Relaxed crystal structures

PdGa6 (Cmcm), relaxed in r2SCAN:
{"group": "Cmcm", "cell": {"a": 6.9, "b": 8.66, "c": 8.226}, "sites": [["Pd", "4c", 0, 0.1065, 0.25], ["Ga", "8e", 0.2003, 0, 0], ["Ga", "8f", 0, 0.3101, 0.0171], ["Ga", "8g", 0.1995, 0.7975, 0.25]]}

TmPtGa5 (P4/mmm), relaxed in r2SCAN:
{"group": "P4/mmm", "cell": {"a": 4.324, "c": 6.742}, "sites": [["Tm", "1a", 0, 0, 0], ["Pt", "1b", 0, 0, 0.5], ["Ga", "1c", 0.5, 0.5, 0], ["Ga", "4i", 0, 0.5, 0.2941]]}

SrIrGa3 (Cmcm), relaxed in r2SCAN:
{"group": "Cmcm", "cell": {"a": 6.309, "b": 10.355, "c": 6.12}, "sites": [["Sr", "4c", 0, 0.2425, 0.25], ["Ir", "4c", 0, 0.8955, 0.25], ["Ga", "4c", 0, 0.6621, 0.25], ["Ga", "8e", 0.2658, 0, 0]]}

SrIrGa3 (I4mm), relaxed in r2SCAN:
{"group": "I4mm", "cell": {"a": 4.391, "c": 10.543}, "sites": [["Sr", "2a", 0, 0, 0], ["Ir", "2a", 0, 0, 0.6325], ["Ga", "2a", 0, 0, 0.4008], ["Ga", "4b", 0, 0.5, 0.2455]]}

GaBi (F-43m), relaxed in r2SCAN:
{"group": "F-43m", "cell": {"a": 6.353}, "sites": [["Ga", "4a", 0, 0, 0], ["Bi", "4c", 0.25, 0.25, 0.25]]}
